Relaxed structures from a DFT study of H at the coincidence interface of Rh(111) with Ti(0001)

They can include metastable forms and reference structures, such as a clean host or a free molecule. Learned potentials proposed many of the starting structures, and made any amorphous part.

A periodic cell (HRh96Ti52), relaxed in r2SCAN with the first 29 atoms held:
149
Lattice="10.749 0 0 -5.3745 9.3089 0 -5.3745 3.103 22.1486" pbc="T T T"
Ti -4.969 7.659 18.939
Ti -3.785 2.795 19.011
Ti -0.864 3.446 18.991
Ti 2.001 4.011 18.991
Ti 4.849 4.749 19.002
Ti -2.893 5.594 19.023
Ti 0.08 6.21 18.991
Ti 2.954 6.893 19.023
Ti -1.983 8.308 19.002
Ti 0.976 9.065 19.011
Ti -7.024 9.92 19.002
Ti -4.219 10.489 19.023
Ti -1.349 11.116 19.011
Rh 0.406 4.556 21.026
Rh -6.277 6.887 21.047
Rh -3.647 6.912 21.047
Rh -4.983 9.177 21.047
Rh -2.258 4.454 21.055
Rh -4.87 4.568 21.092
Rh 3.139 4.638 21.051
Rh -1.033 6.882 21.051
Rh 1.65 6.914 21.055
Rh -7.695 9.118 21.092
Rh -2.342 9.29 21.092
Rh -6.264 11.456 21.051
Rh -3.549 11.609 21.055
Rh 0.303 9.237 21.178
Rh -8.971 11.435 21.178
Rh -0.864 11.614 21.178
Rh 1.777 0.652 1.217
Rh 4.455 0.664 1.192
Rh 7.125 0.701 1.193
Rh 9.816 0.717 1.22
Rh 0.418 3.004 1.19
Rh 3.093 2.98 1.189
Rh 5.758 2.995 1.192
Rh 8.445 3.016 1.19
Rh -0.946 5.321 1.191
Rh 1.743 5.345 1.191
Rh 4.399 5.318 1.22
Rh 7.086 5.321 1.217
Rh -2.252 7.634 1.22
Rh 0.426 7.672 1.19
Rh 3.1 7.698 1.218
Rh 5.779 7.66 1.254
Rh -0.938 2.243 3.388
Rh 1.751 2.225 3.39
Rh 4.432 2.22 3.386
Rh 7.118 2.236 3.385
Rh 3.079 4.549 3.388
Rh 5.764 4.549 3.392
Rh -2.287 4.556 3.391
Rh 0.405 4.556 3.388
Rh -3.625 6.875 3.397
Rh -0.927 6.875 3.388
Rh 1.75 6.887 3.39
Rh 4.428 6.886 3.397
Rh -4.963 9.216 3.397
Rh -2.269 9.2 3.392
Rh 0.414 9.211 3.386
Rh 3.094 9.227 3.393
Rh 0.42 1.459 5.571
Rh 3.105 1.46 5.577
Rh 5.779 1.453 5.575
Rh 8.469 1.454 5.574
Rh -0.935 3.772 5.576
Rh 1.753 3.788 5.575
Rh 4.433 3.784 5.574
Rh 7.121 3.765 5.577
Rh -2.286 6.091 5.57
Rh 0.395 6.108 5.575
Rh 3.079 6.119 5.57
Rh 5.773 6.102 5.565
Rh -3.618 8.433 5.565
Rh -0.94 8.432 5.574
Rh 1.736 8.444 5.577
Rh 4.433 8.443 5.565
Rh -3.633 5.293 7.746
Rh 4.409 5.359 7.747
Rh -2.294 7.621 7.747
Rh -4.97 7.658 7.717
Rh 3.063 7.684 7.746
Rh -6.276 9.995 7.746
Rh -3.59 9.998 7.746
Rh -2.262 2.992 7.776
Rh 0.427 3.008 7.76
Rh 3.093 3.028 7.777
Rh 5.766 3.005 7.774
Rh -0.947 5.311 7.761
Rh 1.735 5.349 7.761
Rh 0.384 7.648 7.776
Rh -0.934 9.973 7.773
Rh 1.755 9.997 7.774
Rh -3.702 6.805 9.95
Rh -4.866 9.187 9.948
Rh 5.677 4.545 10.024
Rh 0.405 4.557 9.96
Rh 4.402 6.989 9.951
Rh -2.223 9.13 10.024
Rh 3.131 9.306 10.024
Rh -0.838 2.197 10.057
Rh 1.846 2.225 10.072
Rh 4.458 2.2 10.065
Rh 7.084 2.225 10.066
Rh -2.334 4.474 10.074
Rh 3.07 4.661 10.057
Rh -1.018 6.814 10.057
Rh 1.701 6.97 10.073
Rh 0.417 9.246 10.065
H 0.406 4.557 11.625
Ti -2.141 2.221 12.081
Ti 3.708 3.515 12.08
Ti -4.045 4.361 12.121
Ti 4.611 6.321 12.121
Ti -3.223 7.314 12.119
Ti -0.339 7.931 12.082
Ti 2.467 8.507 12.122
Ti -5.537 9.343 12.121
Ti -2.568 10.107 12.123
Ti 0.741 2.825 12.169
Ti -1.257 5.135 12.171
Ti 1.742 5.707 12.169
Ti 0.412 10.761 12.183
Ti -3.729 2.675 14.429
Ti -0.874 3.364 14.393
Ti 2.083 4.04 14.392
Ti 4.928 4.734 14.405
Ti -2.938 5.544 14.403
Ti 0.022 6.264 14.393
Ti 2.938 6.96 14.402
Ti -4.965 7.659 14.365
Ti -2.004 8.379 14.406
Ti 0.848 9.081 14.429
Ti -7.072 9.863 14.406
Ti -4.149 10.473 14.402
Ti -1.265 11.221 14.429
Ti 0.794 2.863 16.736
Ti 3.722 3.57 16.744
Ti -4.136 4.366 16.717
Ti -1.254 5.065 16.737
Ti 1.677 5.739 16.737
Ti -6.192 6.431 16.695
Ti -3.294 7.213 16.696
Ti -0.397 7.921 16.745
Ti 2.513 8.583 16.715
Ti -5.42 9.333 16.695
Ti -2.534 10.027 16.715
Ti -7.481 11.486 16.745
Ti 0.405 10.762 16.769

A periodic cell (HRh95Ti52), relaxed in r2SCAN with the first 29 atoms held:
148
Lattice="10.749 0 0 -5.3745 9.3089 0 -5.3745 3.103 22.1486" pbc="T T T"
Ti -4.969 7.659 18.939
Ti -3.785 2.795 19.011
Ti -0.864 3.446 18.991
Ti 2.001 4.011 18.991
Ti 4.849 4.749 19.002
Ti -2.893 5.594 19.023
Ti 0.08 6.21 18.991
Ti 2.954 6.893 19.023
Ti -1.983 8.308 19.002
Ti 0.976 9.065 19.011
Ti -7.024 9.92 19.002
Ti -4.219 10.489 19.023
Ti -1.349 11.116 19.011
Rh 0.406 4.556 21.026
Rh -6.277 6.887 21.047
Rh -3.647 6.912 21.047
Rh -4.983 9.177 21.047
Rh -2.258 4.454 21.055
Rh -4.87 4.568 21.092
Rh 3.139 4.638 21.051
Rh -1.033 6.882 21.051
Rh 1.65 6.914 21.055
Rh -7.695 9.118 21.092
Rh -2.342 9.29 21.092
Rh -6.264 11.456 21.051
Rh -3.549 11.609 21.055
Rh 0.303 9.237 21.178
Rh -8.971 11.435 21.178
Rh -0.864 11.614 21.178
Rh 1.78 0.659 1.219
Rh 4.457 0.672 1.194
Rh 7.125 0.709 1.193
Rh 9.818 0.726 1.228
Rh 0.421 3.01 1.191
Rh 3.095 2.986 1.191
Rh 5.76 3.001 1.193
Rh 8.446 3.023 1.19
Rh -0.945 5.327 1.197
Rh 4.401 5.324 1.224
Rh 7.087 5.326 1.219
Rh 1.744 5.35 1.192
Rh -2.248 7.641 1.222
Rh 0.427 7.68 1.19
Rh 3.097 7.7 1.231
Rh 5.786 7.663 1.267
Rh 1.753 2.239 3.396
Rh 4.436 2.231 3.39
Rh -0.933 2.255 3.389
Rh 7.124 2.25 3.389
Rh -2.279 4.568 3.396
Rh 0.407 4.569 3.397
Rh 3.08 4.559 3.395
Rh 5.768 4.56 3.397
Rh -3.619 6.885 3.401
Rh -0.922 6.88 3.391
Rh 1.754 6.899 3.392
Rh 4.429 6.898 3.407
Rh -4.96 9.232 3.405
Rh -2.263 9.21 3.396
Rh 0.417 9.221 3.389
Rh 3.097 9.244 3.397
Rh 0.419 1.481 5.577
Rh 3.108 1.472 5.579
Rh 5.787 1.467 5.579
Rh 8.479 1.477 5.579
Rh -0.932 3.831 5.598
Rh 1.754 3.812 5.588
Rh 4.439 3.799 5.58
Rh 7.129 3.789 5.583
Rh -2.268 6.106 5.593
Rh 0.392 6.12 5.603
Rh 3.081 6.136 5.575
Rh 5.779 6.121 5.564
Rh -3.614 8.445 5.565
Rh -0.934 8.434 5.58
Rh 1.742 8.453 5.578
Rh 4.435 8.463 5.572
H -0.924 4.14 7.418
Rh -3.63 5.315 7.738
Rh -2.276 7.622 7.732
Rh -4.965 7.674 7.711
Rh 3.066 7.695 7.75
Rh -3.58 10.006 7.748
Rh -2.284 3.023 7.802
Rh 0.459 3.035 7.795
Rh 3.099 3.041 7.783
Rh 5.778 3.017 7.782
Rh 1.733 5.355 7.775
Rh 4.412 5.372 7.754
Rh 0.38 7.637 7.764
Rh -6.27 10.022 7.753
Rh -0.926 9.983 7.777
Rh 1.757 9.999 7.776
Rh -3.673 6.827 9.907
Rh -4.857 9.201 9.94
Rh 5.684 4.566 10.03
Rh -0.99 6.773 9.976
Rh 1.694 6.957 10.048
Rh 4.415 7.002 9.961
Rh -2.203 9.127 10.018
Rh 3.134 9.314 10.019
Rh -0.843 2.222 10.079
Rh 1.858 2.229 10.071
Rh 4.47 2.212 10.061
Rh 7.094 2.236 10.085
Rh -2.339 4.503 10.075
Rh 0.4 4.561 10.1
Rh 3.076 4.661 10.065
Rh 0.435 9.255 10.06
Ti -0.38 7.884 12.025
Ti -2.144 2.165 12.111
Ti 0.734 2.883 12.125
Ti 3.699 3.495 12.094
Ti -4.04 4.301 12.104
Ti -1.197 5.063 12.118
Ti 1.671 5.645 12.121
Ti 4.583 6.287 12.118
Ti -3.25 7.265 12.1
Ti 2.451 8.473 12.105
Ti -5.548 9.319 12.107
Ti -2.595 10.086 12.108
Ti 0.387 10.714 12.178
Ti -3.746 2.644 14.427
Ti -0.866 3.35 14.385
Ti 2.064 4.031 14.378
Ti 4.943 4.718 14.405
Ti -2.921 5.508 14.372
Ti 0.006 6.231 14.362
Ti 2.913 6.913 14.377
Ti -4.972 7.644 14.353
Ti -2.02 8.362 14.385
Ti 0.832 9.044 14.411
Ti -7.085 9.812 14.408
Ti -4.173 10.478 14.373
Ti -1.278 11.199 14.426
Ti 0.795 2.853 16.735
Ti 3.72 3.562 16.74
Ti -4.131 4.358 16.711
Ti -1.257 5.056 16.734
Ti 1.668 5.731 16.734
Ti -6.204 6.426 16.69
Ti -3.295 7.192 16.685
Ti -0.405 7.912 16.733
Ti 2.505 8.566 16.711
Ti -5.416 9.328 16.691
Ti -2.547 10.015 16.705
Ti -7.484 11.476 16.741
Ti 0.402 10.749 16.765

A slab (HRh96Ti52, net moment 15.7 μB), relaxed in r2SCAN with the first 29 atoms held:
149
Lattice="10.749 0 0 -5.3745 9.3089 0 0 0 32.92" pbc="T T F"
Ti 9.1 0.612 13.345
Ti -0.865 3.447 13.334
Ti 2.001 4.011 13.334
Ti 4.849 4.749 13.345
Ti 0.08 6.211 13.334
Ti 5.78 7.66 13.281
Ti -1.983 8.309 13.345
Ti 1.156 1.181 13.366
Ti 4.026 1.808 13.354
Ti 6.964 2.796 13.354
Ti -2.893 5.595 13.366
Ti 2.954 6.894 13.366
Ti 0.976 9.066 13.354
Rh -0.889 2.148 15.394
Rh 1.826 2.3 15.398
Rh -2.259 4.455 15.398
Rh 0.405 4.557 15.369
Rh 3.139 4.639 15.394
Rh 5.879 4.569 15.435
Rh -3.647 6.913 15.39
Rh -1.033 6.882 15.394
Rh 1.649 6.914 15.398
Rh 4.472 6.888 15.39
Rh 3.054 9.119 15.435
Rh -4.983 9.178 15.39
Rh -2.342 9.291 15.435
Rh 7.153 2.127 15.521
Rh 4.511 2.305 15.521
Rh 0.302 9.237 15.521
H 4.125 8.136 5.42
Ti 2.878 0.737 6.503
Ti 5.783 1.447 6.529
Ti 8.652 2.19 6.543
Ti 0.804 2.876 6.531
Ti 3.713 3.597 6.528
Ti 6.591 4.329 6.506
Ti -1.245 5.041 6.524
Ti 1.642 5.736 6.544
Ti 4.53 6.502 6.464
Ti -3.301 7.191 6.521
Ti -0.395 7.908 6.531
Ti 2.509 8.607 6.461
Ti 5.329 9.307 6.465
Ti 9.086 0.502 8.671
Ti 1.226 1.185 8.668
Ti 4.119 1.909 8.69
Ti 6.984 2.674 8.701
Ti -0.839 3.371 8.701
Ti 2.06 4.059 8.7
Ti 4.936 4.818 8.672
Ti -2.915 5.502 8.678
Ti -0.019 6.234 8.701
Ti 2.891 6.963 8.668
Ti 5.774 7.661 8.662
Ti -2.058 8.383 8.681
Ti 0.863 9.098 8.691
Ti 10.714 0.035 11.049
Ti 4.541 6.439 11.049
Ti 2.831 0.724 11.063
Ti 5.777 1.45 11.115
Ti 8.635 2.178 11.087
Ti 0.796 2.862 11.092
Ti 3.729 3.569 11.087
Ti 6.613 4.376 11.066
Ti -1.257 5.063 11.094
Ti 1.675 5.741 11.09
Ti -3.29 7.201 11.05
Ti -0.395 7.927 11.089
Ti 2.514 8.58 11.062
Rh 8.499 1.429 17.714
Rh 0.43 1.467 17.683
Rh 3.104 1.491 17.711
Rh 5.782 1.454 17.749
Rh -0.917 3.767 17.689
Rh 1.753 3.805 17.689
Rh 4.444 3.82 17.715
Rh 7.153 3.754 17.712
Rh -2.28 6.082 17.683
Rh 0.385 6.098 17.689
Rh 3.072 6.122 17.683
Rh 5.794 6.108 17.684
Rh -3.629 8.447 17.683
Rh -0.973 8.421 17.715
Rh 1.714 8.425 17.711
Rh 4.431 8.426 17.683
Rh 1.757 0.681 19.882
Rh 4.431 0.68 19.898
Rh 7.127 0.671 19.898
Rh 9.826 0.669 19.88
Rh 0.417 3.004 19.879
Rh 3.101 3.022 19.887
Rh 5.787 3.009 19.898
Rh 8.48 2.991 19.888
Rh -0.943 5.325 19.879
Rh 1.747 5.341 19.879
Rh 4.439 5.349 19.88
Rh 7.125 5.326 19.882
Rh -2.295 7.653 19.881
Rh 0.39 7.657 19.887
Rh 3.089 7.663 19.881
Rh 5.782 7.66 19.878
Rh -0.931 2.23 22.082
Rh 1.752 2.23 22.083
Rh 4.438 2.232 22.089
Rh 7.129 2.23 22.089
Rh -2.279 4.556 22.083
Rh 0.408 4.557 22.078
Rh 3.093 4.56 22.083
Rh 5.782 4.562 22.086
Rh -3.624 6.884 22.085
Rh -0.937 6.88 22.082
Rh 1.751 6.884 22.083
Rh 4.439 6.885 22.085
Rh -4.966 9.21 22.085
Rh -2.283 9.208 22.086
Rh 0.406 9.209 22.088
Rh 3.1 9.209 22.086
Rh 0.408 1.453 24.266
Rh 3.093 1.454 24.265
Rh 5.781 1.454 24.264
Rh 8.47 1.453 24.264
Rh -0.937 3.78 24.264
Rh 1.75 3.782 24.264
Rh 4.437 3.783 24.264
Rh 7.124 3.782 24.265
Rh -2.283 6.108 24.266
Rh 0.405 6.109 24.264
Rh 3.093 6.11 24.266
Rh 5.78 6.11 24.269
Rh -3.625 8.435 24.269
Rh -0.939 8.435 24.264
Rh 1.751 8.435 24.265
Rh 4.438 8.435 24.269
Rh 1.756 0.678 26.421
Rh 4.442 0.677 26.419
Rh 7.128 0.679 26.419
Rh 9.817 0.68 26.421
Rh 0.412 3.006 26.418
Rh 3.098 3.006 26.419
Rh 5.784 3.005 26.419
Rh 8.472 3.005 26.419
Rh -0.933 5.331 26.418
Rh 1.753 5.333 26.418
Rh 4.439 5.333 26.421
Rh 7.127 5.331 26.421
Rh -2.276 7.657 26.421
Rh 0.41 7.659 26.419
Rh 3.097 7.662 26.422
Rh 5.785 7.66 26.423

A slab (HRh96Ti52, net moment 15.8 μB), relaxed in r2SCAN with the first 29 atoms held:
149
Lattice="10.749 0 0 -5.3745 9.3089 0 0 0 32.92" pbc="T T F"
Ti 9.1 0.612 13.345
Ti -0.865 3.447 13.334
Ti 2.001 4.011 13.334
Ti 4.849 4.749 13.345
Ti 0.08 6.211 13.334
Ti 5.78 7.66 13.281
Ti -1.983 8.309 13.345
Ti 1.156 1.181 13.366
Ti 4.026 1.808 13.354
Ti 6.964 2.796 13.354
Ti -2.893 5.595 13.366
Ti 2.954 6.894 13.366
Ti 0.976 9.066 13.354
Rh -0.889 2.148 15.394
Rh 1.826 2.3 15.398
Rh -2.259 4.455 15.398
Rh 0.405 4.557 15.369
Rh 3.139 4.639 15.394
Rh 5.879 4.569 15.435
Rh -3.647 6.913 15.39
Rh -1.033 6.882 15.394
Rh 1.649 6.914 15.398
Rh 4.472 6.888 15.39
Rh 3.054 9.119 15.435
Rh -4.983 9.178 15.39
Rh -2.342 9.291 15.435
Rh 7.153 2.127 15.521
Rh 4.511 2.305 15.521
Rh 0.302 9.237 15.521
H 5.782 7.658 5.422
Ti 2.913 0.751 6.516
Ti 5.783 1.452 6.523
Ti 8.684 2.175 6.516
Ti 0.799 2.879 6.526
Ti 3.706 3.602 6.516
Ti 6.611 4.288 6.517
Ti -1.239 5.055 6.525
Ti 1.665 5.732 6.525
Ti 4.602 6.503 6.489
Ti -3.376 7.214 6.489
Ti -0.416 7.886 6.516
Ti 2.451 8.626 6.517
Ti 5.373 9.258 6.489
Ti 9.1 0.51 8.672
Ti 1.23 1.194 8.664
Ti 4.137 1.931 8.698
Ti 7.02 2.637 8.698
Ti -0.85 3.368 8.692
Ti 2.064 4.06 8.692
Ti 4.939 4.797 8.672
Ti -2.914 5.524 8.664
Ti 0.008 6.237 8.692
Ti 2.907 6.947 8.665
Ti 5.781 7.658 8.743
Ti -2.068 8.358 8.672
Ti 0.815 9.096 8.698
Ti 10.711 0.053 11.052
Ti 2.83 0.714 11.059
Ti 5.781 1.453 11.117
Ti 8.638 2.175 11.089
Ti 0.8 2.863 11.09
Ti 3.727 3.567 11.089
Ti 6.616 4.379 11.059
Ti -1.256 5.062 11.09
Ti 1.676 5.743 11.09
Ti 4.529 6.423 11.052
Ti -3.271 7.193 11.052
Ti -0.398 7.927 11.089
Ti 2.523 8.576 11.06
Rh 8.499 1.429 17.714
Rh 0.43 1.467 17.683
Rh 3.104 1.491 17.711
Rh 5.782 1.454 17.749
Rh -0.917 3.767 17.689
Rh 1.753 3.805 17.689
Rh 4.444 3.82 17.715
Rh 7.153 3.754 17.712
Rh -2.28 6.082 17.683
Rh 0.385 6.098 17.689
Rh 3.071 6.122 17.683
Rh 5.794 6.108 17.684
Rh -3.629 8.447 17.683
Rh -0.973 8.421 17.715
Rh 1.714 8.425 17.711
Rh 4.431 8.426 17.683
Rh 1.757 0.681 19.882
Rh 4.431 0.679 19.898
Rh 7.127 0.671 19.898
Rh 9.826 0.669 19.881
Rh 0.417 3.003 19.879
Rh 3.101 3.021 19.887
Rh 5.787 3.009 19.898
Rh 8.48 2.991 19.888
Rh -0.943 5.325 19.879
Rh 1.747 5.341 19.879
Rh 4.439 5.348 19.88
Rh 7.125 5.326 19.882
Rh -2.295 7.653 19.881
Rh 0.39 7.657 19.888
Rh 3.089 7.663 19.881
Rh 5.782 7.66 19.878
Rh -0.931 2.23 22.082
Rh 1.752 2.23 22.083
Rh 4.437 2.232 22.089
Rh 7.129 2.229 22.088
Rh -2.279 4.556 22.083
Rh 0.408 4.557 22.078
Rh 3.093 4.56 22.083
Rh 5.782 4.562 22.086
Rh -3.624 6.884 22.085
Rh -0.937 6.88 22.082
Rh 1.751 6.883 22.083
Rh 4.439 6.885 22.085
Rh -4.966 9.21 22.085
Rh -2.283 9.208 22.086
Rh 0.406 9.208 22.088
Rh 3.1 9.209 22.086
Rh 0.408 1.453 24.266
Rh 3.093 1.453 24.265
Rh 5.781 1.454 24.264
Rh 8.47 1.453 24.264
Rh -0.938 3.78 24.264
Rh 1.75 3.782 24.264
Rh 4.437 3.783 24.264
Rh 7.124 3.782 24.265
Rh -2.283 6.107 24.266
Rh 0.405 6.108 24.264
Rh 3.093 6.11 24.266
Rh 5.78 6.11 24.269
Rh -3.626 8.434 24.269
Rh -0.939 8.434 24.264
Rh 1.75 8.435 24.265
Rh 4.438 8.435 24.269
Rh 1.756 0.677 26.422
Rh 4.442 0.677 26.419
Rh 7.128 0.679 26.419
Rh 9.817 0.68 26.421
Rh 0.412 3.006 26.418
Rh 3.098 3.005 26.419
Rh 5.784 3.005 26.419
Rh 8.472 3.005 26.419
Rh -0.933 5.33 26.418
Rh 1.753 5.333 26.419
Rh 4.439 5.333 26.421
Rh 7.127 5.331 26.422
Rh -2.276 7.657 26.421
Rh 0.41 7.659 26.419
Rh 3.097 7.662 26.422
Rh 5.785 7.66 26.423

A slab (HRh96Ti52, net moment 16.5 μB), relaxed in r2SCAN with the first 29 atoms held:
149
Lattice="10.749 0 0 -5.3745 9.3089 0 0 0 32.92" pbc="T T F"
Ti 9.1 0.612 13.345
Ti -0.865 3.447 13.334
Ti 2.001 4.011 13.334
Ti 4.849 4.749 13.345
Ti 0.08 6.211 13.334
Ti 5.78 7.66 13.281
Ti -1.983 8.309 13.345
Ti 1.156 1.181 13.366
Ti 4.026 1.808 13.354
Ti 6.964 2.796 13.354
Ti -2.893 5.595 13.366
Ti 2.954 6.894 13.366
Ti 0.976 9.066 13.354
Rh -0.889 2.148 15.394
Rh 1.826 2.3 15.398
Rh -2.259 4.455 15.398
Rh 0.405 4.557 15.369
Rh 3.139 4.639 15.394
Rh 5.879 4.569 15.435
Rh -3.647 6.913 15.39
Rh -1.033 6.882 15.394
Rh 1.649 6.914 15.398
Rh 4.472 6.888 15.39
Rh 3.054 9.119 15.435
Rh -4.983 9.178 15.39
Rh -2.342 9.291 15.435
Rh 7.153 2.127 15.521
Rh 4.511 2.305 15.521
Rh 0.302 9.237 15.521
Ti 10.731 0.024 6.503
Ti 2.889 0.734 6.499
Ti 5.779 1.454 6.528
Ti 8.66 2.18 6.524
Ti 0.811 2.887 6.525
Ti 3.709 3.584 6.525
Ti 6.602 4.317 6.499
Ti -1.245 5.039 6.525
Ti 1.648 5.743 6.525
Ti 4.542 6.456 6.504
Ti -3.309 7.19 6.503
Ti -0.406 7.904 6.525
Ti 2.473 8.619 6.499
Ti 9.086 0.504 8.676
Ti 1.243 1.201 8.671
Ti 4.119 1.906 8.696
Ti 7.002 2.664 8.696
Ti -0.842 3.361 8.694
Ti 2.063 4.075 8.694
Ti 4.948 4.79 8.677
Ti -2.92 5.508 8.671
Ti -0.008 6.232 8.694
Ti 2.89 6.959 8.671
Ti 5.779 7.659 8.666
Ti -2.07 8.373 8.676
Ti 0.842 9.098 8.696
Ti 10.715 0.034 11.051
Ti 2.834 0.719 11.065
Ti 5.78 1.454 11.115
Ti 8.638 2.177 11.088
Ti 0.798 2.864 11.091
Ti 3.724 3.567 11.088
Ti 6.616 4.372 11.064
Ti -1.257 5.063 11.091
Ti 1.675 5.743 11.091
Ti 4.542 6.437 11.05
Ti -3.292 7.198 11.051
Ti -0.397 7.925 11.088
Ti 2.514 8.579 11.065
Rh 8.499 1.429 17.714
Rh 0.429 1.467 17.684
Rh 3.104 1.492 17.711
Rh 5.782 1.454 17.75
Rh -0.917 3.766 17.689
Rh 1.754 3.805 17.69
Rh 4.444 3.819 17.715
Rh 7.153 3.754 17.712
Rh -2.28 6.082 17.683
Rh 0.385 6.098 17.689
Rh 3.071 6.122 17.683
Rh 5.794 6.108 17.684
Rh -3.629 8.447 17.683
Rh -0.973 8.422 17.714
Rh 1.714 8.425 17.712
Rh 4.431 8.426 17.683
Rh 1.756 0.679 19.881
Rh 4.432 0.678 19.898
Rh 7.127 0.671 19.899
Rh 9.825 0.669 19.882
Rh 0.415 3.003 19.879
Rh 3.101 3.021 19.887
Rh 5.788 3.009 19.898
Rh 8.48 2.991 19.888
Rh -0.943 5.325 19.878
Rh 1.746 5.343 19.879
Rh 7.125 5.326 19.881
Rh 4.44 5.351 19.88
Rh -2.295 7.652 19.88
Rh 0.39 7.657 19.888
Rh 3.089 7.664 19.882
Rh 5.781 7.66 19.878
Rh -0.932 2.229 22.084
Rh 1.753 2.232 22.076
Rh 4.435 2.234 22.082
Rh 7.129 2.229 22.09
Rh -2.279 4.556 22.082
Rh 0.407 4.557 22.077
Rh 3.092 4.558 22.076
Rh 5.782 4.562 22.085
Rh -3.624 6.884 22.084
Rh -0.937 6.881 22.081
Rh 1.751 6.884 22.084
Rh 4.439 6.885 22.087
Rh -4.966 9.211 22.087
Rh -2.284 9.208 22.085
Rh 0.407 9.209 22.09
Rh 3.1 9.209 22.088
Rh 0.407 1.452 24.264
Rh 3.093 1.454 24.262
Rh 5.782 1.453 24.263
Rh 8.47 1.452 24.271
Rh -0.938 3.779 24.263
Rh 1.75 3.782 24.261
Rh 4.436 3.783 24.261
Rh 7.124 3.781 24.264
Rh -2.283 6.108 24.262
Rh 0.406 6.109 24.263
Rh 3.093 6.112 24.264
Rh 5.779 6.111 24.268
Rh -3.627 8.435 24.268
Rh -0.938 8.435 24.263
Rh 1.752 8.436 24.273
Rh 4.436 8.437 24.276
Rh 1.76 0.677 26.419
Rh 4.439 0.677 26.416
Rh 7.104 0.695 26.445
Rh 9.843 0.695 26.447
Rh 0.414 3.009 26.415
Rh 3.098 3.006 26.416
Rh 5.782 3.008 26.416
Rh 8.473 3.021 26.42
Rh -0.933 5.332 26.416
Rh 1.751 5.33 26.415
Rh 4.441 5.33 26.419
Rh 7.128 5.332 26.419
Rh 3.098 7.631 26.448
Rh -2.276 7.657 26.419
Rh 0.398 7.652 26.421
Rh 5.799 7.653 26.425
H 3.094 9.211 27.397
